Relaxed structures from a DFT study of Ni(CH3N(CH2)CH2CH(CH3)O) adsorbed on Ni-terminated δ-Ni2Si(100) (axes b < a < c)

They can include metastable forms and reference structures, such as a clean host or a free molecule. Learned potentials proposed many of the starting structures, and made any amorphous part.

A slab (C5H11NNi49OSi24), relaxed in rev-vdW-DF2 with the first 32 atoms held:
91
Lattice="10.2355 0 0 -0.551 10.2207 0 0 0 25" pbc="T T F"
Ni 0.311 1.679 6
Ni 7.85 4.234 6
Ni 5.154 6.789 6
Ni 2.457 9.344 6
Ni 4.737 0.949 6.646
Ni 2.041 3.504 6.646
Ni 9.58 6.059 6.646
Ni 6.883 8.614 6.646
Si 9.008 0.055 6.872
Si 6.311 2.61 6.872
Si 3.615 5.165 6.872
Si 0.918 7.72 6.872
Si 2.542 1.332 7.232
Si -0.155 3.887 7.232
Si 7.384 6.443 7.232
Si 4.687 8.998 7.232
Ni 8.507 2.226 7.459
Ni 5.81 4.782 7.459
Ni 3.114 7.337 7.459
Ni 0.417 9.892 7.459
Ni 6.777 0.401 8.104
Ni 4.081 2.956 8.104
Ni 1.384 5.511 8.104
Ni 8.923 8.067 8.104
Ni 0.762 2.154 8.508
Ni 8.3 4.709 8.508
Ni 5.604 7.264 8.508
Ni 2.907 9.819 8.508
Ni 9.268 0.329 9.154
Ni 6.571 2.884 9.154
Ni 3.874 5.439 9.154
Ni 1.178 7.994 9.154
Si 7.142 8.877 9.303
Si 4.999 1.232 9.362
Si 2.293 3.781 9.379
Si 9.833 6.333 9.403
Si 8.738 2.464 9.771
Si 6.024 5.025 9.777
Si 3.352 7.573 9.796
Si 0.657 10.13 9.784
Ni 2.779 1.583 9.934
Ni 4.924 9.252 9.909
Ni 0.075 4.136 9.961
Ni 7.609 6.693 9.976
Ni 7.201 0.826 10.522
Ni 4.466 3.411 10.533
Ni 1.794 5.962 10.533
Ni 9.361 8.499 10.555
Ni 0.361 1.717 11.023
Ni 7.87 4.264 10.95
Ni 2.534 9.398 11.035
Ni 5.234 6.843 11.085
Ni 6.915 8.601 11.518
Ni 4.748 0.949 11.6
Ni 1.996 3.475 11.623
Ni 9.472 6.048 11.659
Si 8.986 0.013 12.184
Ni 8.485 2.175 12.163
Ni 5.756 4.72 12.195
Ni 3.098 7.317 12.218
Si 4.706 8.979 12.232
Ni 0.437 9.867 12.213
Si 2.54 1.317 12.264
Si -0.194 3.89 12.317
Si 3.537 5.092 12.294
Si 0.86 7.646 12.253
Si 6.273 2.547 12.436
Si 7.281 6.371 12.427
Ni 6.775 0.346 12.884
Ni 4.044 2.911 12.917
Ni 1.347 5.503 12.892
Ni 8.96 8.145 12.969
Ni 7.961 4.207 13.395
O 7.463 7.239 13.945
C 8.649 3.619 15.099
N 7.592 4.538 15.323
H 6.007 6.698 15.28
C 7.074 6.99 15.297
H 8.433 2.58 15.358
H 6.156 2.998 15.414
H 9.647 3.973 15.369
H 5.495 4.631 15.616
H 8.982 6.077 15.642
H 6.656 9.079 15.606
C 6.34 3.98 15.867
C 7.927 5.863 15.875
C 7.246 8.28 16.08
H 8.304 8.59 16.079
H 6.429 3.879 16.964
H 7.805 5.824 16.974
H 6.908 8.157 17.119

A slab (C5H11NNi49OSi24), relaxed in rev-vdW-DF2 with the first 32 atoms held:
91
Lattice="10.2355 0 0 -0.551 10.2207 0 0 0 25" pbc="T T F"
Ni 0.311 1.679 6
Ni 7.85 4.234 6
Ni 5.154 6.789 6
Ni 2.457 9.344 6
Ni 4.737 0.949 6.646
Ni 2.041 3.504 6.646
Ni 9.58 6.059 6.646
Ni 6.883 8.614 6.646
Si 9.008 0.055 6.872
Si 6.311 2.61 6.872
Si 3.615 5.165 6.872
Si 0.918 7.72 6.872
Si 2.542 1.332 7.232
Si -0.155 3.887 7.232
Si 7.384 6.443 7.232
Si 4.687 8.998 7.232
Ni 8.507 2.226 7.459
Ni 5.81 4.782 7.459
Ni 3.114 7.337 7.459
Ni 0.417 9.892 7.459
Ni 6.777 0.401 8.104
Ni 4.081 2.956 8.104
Ni 1.384 5.511 8.104
Ni 8.923 8.067 8.104
Ni 0.762 2.154 8.508
Ni 8.3 4.709 8.508
Ni 5.604 7.264 8.508
Ni 2.907 9.819 8.508
Ni 9.268 0.329 9.154
Ni 6.571 2.884 9.154
Ni 3.874 5.439 9.154
Ni 1.178 7.994 9.154
Si 4.995 1.211 9.291
Si 2.303 3.789 9.369
Si 9.839 6.334 9.354
Si 7.135 8.89 9.423
Si 8.746 2.459 9.787
Si 6.041 5.016 9.768
Si 3.328 7.581 9.778
Si 0.65 10.131 9.797
Ni 2.778 1.589 9.91
Ni 0.083 4.138 9.936
Ni 7.622 6.687 9.943
Ni 4.908 9.249 9.98
Ni 4.507 3.381 10.522
Ni 1.78 5.97 10.535
Ni 9.319 8.522 10.535
Ni 7.22 0.816 10.568
Ni 5.174 6.809 10.941
Ni 0.395 1.746 11.035
Ni 7.902 4.269 11.031
Ni 2.53 9.405 11.086
Ni 4.768 0.956 11.507
Ni 2.061 3.52 11.607
Ni 9.574 6.038 11.594
Ni 6.753 8.572 11.691
Si 2.56 1.322 12.233
Ni 8.531 2.196 12.216
Si 6.294 2.577 12.201
Ni 5.782 4.74 12.17
Ni 3.074 7.287 12.198
Ni 0.387 9.883 12.213
Si -0.149 3.878 12.269
Si 7.394 6.398 12.267
Si 0.858 7.662 12.29
Si 8.375 10.187 12.276
Si 4.56 8.999 12.44
Si 3.59 5.127 12.507
Ni 4.085 2.916 12.883
Ni 1.357 5.484 12.926
Ni 8.899 8.038 12.891
Ni 6.791 0.486 12.987
Ni 5.357 6.922 13.357
O 4.678 9.834 13.986
C 4.861 6.337 15.13
H 7.387 5.802 15.227
H 3.52 8.699 15.238
N 5.891 7.293 15.254
C 4.404 9.36 15.308
H 5.141 5.308 15.369
H 7.993 7.476 15.352
H 3.863 6.645 15.45
H 3.795 0.903 15.723
C 7.205 6.782 15.685
H 6.498 9.236 15.706
C 5.605 8.608 15.867
C 4.628 0.347 16.174
H 5.499 1.019 16.233
H 7.225 6.693 16.786
H 5.475 8.457 16.955
H 4.344 0.04 17.191

A slab (C5H11NNi49OSi24), relaxed in rev-vdW-DF2 with the first 32 atoms held:
91
Lattice="10.2355 0 0 -0.551 10.2207 0 0 0 25" pbc="T T F"
Ni 0.311 1.679 6
Ni 7.85 4.234 6
Ni 5.154 6.789 6
Ni 2.457 9.344 6
Ni 4.737 0.949 6.646
Ni 2.041 3.504 6.646
Ni 9.58 6.059 6.646
Ni 6.883 8.614 6.646
Si 9.008 0.055 6.872
Si 6.311 2.61 6.872
Si 3.615 5.165 6.872
Si 0.918 7.72 6.872
Si 2.542 1.332 7.232
Si -0.155 3.887 7.232
Si 7.384 6.443 7.232
Si 4.687 8.998 7.232
Ni 8.507 2.226 7.459
Ni 5.81 4.782 7.459
Ni 3.114 7.337 7.459
Ni 0.417 9.892 7.459
Ni 6.777 0.401 8.104
Ni 4.081 2.956 8.104
Ni 1.384 5.511 8.104
Ni 8.923 8.067 8.104
Ni 0.762 2.154 8.508
Ni 8.3 4.709 8.508
Ni 5.604 7.264 8.508
Ni 2.907 9.819 8.508
Ni 9.268 0.329 9.154
Ni 6.571 2.884 9.154
Ni 3.874 5.439 9.154
Ni 1.178 7.994 9.154
Si 9.842 6.329 9.347
Si 4.991 1.226 9.356
Si 2.298 3.774 9.387
Si 7.153 8.903 9.406
Si 8.723 2.445 9.794
Si 6.036 5.032 9.796
Si 3.36 7.574 9.79
Si 0.628 10.124 9.776
Ni 2.776 1.571 9.946
Ni 0.07 4.14 9.942
Ni 7.622 6.698 9.929
Ni 4.927 9.249 9.931
Ni 7.126 0.874 10.539
Ni 4.493 3.405 10.526
Ni 1.817 5.951 10.523
Ni 9.366 8.442 10.559
Ni 0.367 1.755 10.938
Ni 5.277 6.909 11.048
Ni 2.473 9.373 11.045
Ni 7.876 4.226 11.052
Ni 4.693 0.915 11.591
Ni 2.011 3.478 11.632
Ni 9.534 6.009 11.582
Ni 6.985 8.682 11.661
Ni 8.489 2.1 12.229
Si 6.266 2.571 12.235
Ni 5.756 4.788 12.2
Ni 3.142 7.295 12.201
Si 0.896 7.682 12.161
Ni 0.311 9.903 12.151
Si 2.513 1.292 12.295
Si -0.197 3.849 12.293
Si 7.373 6.427 12.261
Si 4.714 8.984 12.264
Si 3.524 5.075 12.358
Ni 6.711 0.408 12.914
Ni 4.074 2.907 12.895
Ni 1.329 5.529 12.873
Ni 8.977 7.904 13.002
Si 8.431 10.197 12.988
Ni 0.452 1.866 13.416
O 8.568 9.284 14.519
H 0.345 9.282 15.03
C 0.228 2.877 15.068
H 0.926 3.707 15.204
H 2.757 2.229 15.251
N 0.747 1.596 15.364
H 9.435 3.062 15.386
C 9.598 9.443 15.516
H 2.537 0.513 15.667
C 2.144 1.525 15.83
H 9.061 1.01 15.996
C 10.095 0.645 16.074
H 9.339 7.392 16.117
C 9.364 8.387 16.583
H 2.189 1.776 16.905
H 0.152 0.654 17.14
H 8.403 8.556 17.093
H -0.063 8.405 17.329

A slab (C5H11NNi49OSi24), relaxed in rev-vdW-DF2 with the first 32 atoms held:
91
Lattice="10.2355 0 0 -0.551 10.2207 0 0 0 25" pbc="T T F"
Ni 0.311 1.679 6
Ni 7.85 4.234 6
Ni 5.154 6.789 6
Ni 2.457 9.344 6
Ni 4.737 0.949 6.646
Ni 2.041 3.504 6.646
Ni 9.58 6.059 6.646
Ni 6.883 8.614 6.646
Si 9.008 0.055 6.872
Si 6.311 2.61 6.872
Si 3.615 5.165 6.872
Si 0.918 7.72 6.872
Si 2.542 1.332 7.232
Si -0.155 3.887 7.232
Si 7.384 6.443 7.232
Si 4.687 8.998 7.232
Ni 8.507 2.226 7.459
Ni 5.81 4.782 7.459
Ni 3.114 7.337 7.459
Ni 0.417 9.892 7.459
Ni 6.777 0.401 8.104
Ni 4.081 2.956 8.104
Ni 1.384 5.511 8.104
Ni 8.923 8.067 8.104
Ni 0.762 2.154 8.508
Ni 8.3 4.709 8.508
Ni 5.604 7.264 8.508
Ni 2.907 9.819 8.508
Ni 9.268 0.329 9.154
Ni 6.571 2.884 9.154
Ni 3.874 5.439 9.154
Ni 1.178 7.994 9.154
Si 9.838 6.324 9.324
Si 7.136 8.894 9.347
Si 4.998 1.23 9.363
Si 2.305 3.773 9.357
Si 8.736 2.458 9.782
Si 6.028 5.024 9.783
Si 3.35 7.581 9.784
Si 0.643 10.13 9.787
Ni 2.776 1.579 9.941
Ni 0.088 4.124 9.935
Ni 7.616 6.7 9.907
Ni 4.926 9.257 9.937
Ni 4.49 3.407 10.54
Ni 1.811 5.943 10.539
Ni 7.213 0.848 10.554
Ni 9.319 8.505 10.592
Ni 0.345 1.734 11.046
Ni 7.88 4.26 10.956
Ni 5.21 6.848 11.043
Ni 2.509 9.394 11.043
Ni 9.543 6.032 11.545
Ni 4.732 0.948 11.597
Ni 2.039 3.495 11.604
Ni 6.892 8.591 11.596
Si 0.871 7.671 12.065
Si 8.943 0.003 12.242
Ni 5.785 4.756 12.201
Si 7.378 6.449 12.236
Ni 3.106 7.321 12.217
Ni 0.408 9.892 12.207
Si 2.542 1.332 12.278
Ni 8.479 2.222 12.263
Si -0.121 3.863 12.283
Si 3.561 5.103 12.322
Si 4.688 8.99 12.268
Si 6.261 2.562 12.367
Ni 6.745 0.367 12.913
Ni 4.062 2.929 12.929
Ni 1.356 5.526 12.907
Ni 8.945 8.057 13.042
Ni 8.192 4.52 13.361
H 0.472 6.228 14.377
O 9.303 7.706 14.832
C 7.989 3.681 15.093
H 6.103 5.489 15.116
H 6.98 3.302 15.273
N 8.168 5.065 15.281
C -0.096 6.717 15.269
H 8.811 3.038 15.412
H 7.164 6.907 15.434
C 6.976 5.853 15.671
H 1.574 8.014 15.67
C 9.409 5.533 15.941
H -0.132 4.684 16.006
C 0.983 7.258 16.206
H 1.66 6.46 16.548
H 6.81 5.737 16.756
H 9.123 5.835 16.966
H 0.513 7.736 17.079

A slab (C5H11NNi49OSi24), relaxed in rev-vdW-DF2 with the first 32 atoms held:
91
Lattice="10.2355 0 0 -0.551 10.2207 0 0 0 25" pbc="T T F"
Ni 0.311 1.679 6
Ni 7.85 4.234 6
Ni 5.154 6.789 6
Ni 2.457 9.344 6
Ni 4.737 0.949 6.646
Ni 2.041 3.504 6.646
Ni 9.58 6.059 6.646
Ni 6.883 8.614 6.646
Si 9.008 0.055 6.872
Si 6.311 2.61 6.872
Si 3.615 5.165 6.872
Si 0.918 7.72 6.872
Si 2.542 1.332 7.232
Si -0.155 3.887 7.232
Si 7.384 6.443 7.232
Si 4.687 8.998 7.232
Ni 8.507 2.226 7.459
Ni 5.81 4.782 7.459
Ni 3.114 7.337 7.459
Ni 0.417 9.892 7.459
Ni 6.777 0.401 8.104
Ni 4.081 2.956 8.104
Ni 1.384 5.511 8.104
Ni 8.923 8.067 8.104
Ni 0.762 2.154 8.508
Ni 8.3 4.709 8.508
Ni 5.604 7.264 8.508
Ni 2.907 9.819 8.508
Ni 9.268 0.329 9.154
Ni 6.571 2.884 9.154
Ni 3.874 5.439 9.154
Ni 1.178 7.994 9.154
Si 2.291 3.763 9.226
Si 9.829 6.343 9.35
Si 5.004 1.214 9.361
Si 7.144 8.89 9.357
Si 8.741 2.447 9.808
Si 6.043 5.021 9.774
Si 3.327 7.59 9.786
Si 0.632 10.119 9.805
Ni 2.783 1.569 9.899
Ni 0.079 4.139 9.89
Ni 7.607 6.687 9.931
Ni 4.923 9.245 9.931
Ni 7.182 0.845 10.547
Ni 9.313 8.49 10.534
Ni 4.545 3.353 10.571
Ni 1.76 5.981 10.58
Ni 7.901 4.261 11.026
Ni 5.179 6.845 11.035
Ni 2.51 9.432 11.045
Ni 0.383 1.694 11.116
Ni 2.09 3.497 11.403
Ni 4.696 0.974 11.623
Ni 9.57 6.041 11.596
Ni 6.857 8.601 11.586
Si 3.617 5.175 11.938
Si 9.972 3.906 12.165
Ni 5.838 4.777 12.194
Ni 3.065 7.346 12.231
Ni 0.371 9.754 12.202
Si 2.529 1.303 12.279
Ni 8.467 2.175 12.261
Si 7.375 6.443 12.269
Si 4.66 9.004 12.26
Si 8.387 10.191 12.311
Si 6.228 2.543 12.355
Si 0.837 7.546 12.386
Ni 6.735 0.357 12.918
Ni 8.871 8.015 12.926
Ni 4.032 3.111 12.959
Ni 1.453 5.293 12.979
Ni 1.042 2.781 13.486
O 2.063 1.025 13.986
H 4.019 0.578 14.467
C 1.985 3.955 14.735
H 2.094 5.086 14.681
N 3.383 3.411 14.893
C 3.088 0.866 14.992
H 4.239 5.346 15.001
H 2.008 9.037 15.382
H 5.273 4.034 15.627
C 4.243 4.413 15.58
C 3.351 2.178 15.734
H 1.411 3.801 15.675
C 2.115 9.979 15.939
H 4.334 2.078 16.22
H 1.702 -0.001 16.411
H 2.598 2.322 16.534
H 3.864 4.609 16.601
H 2.87 9.834 16.727
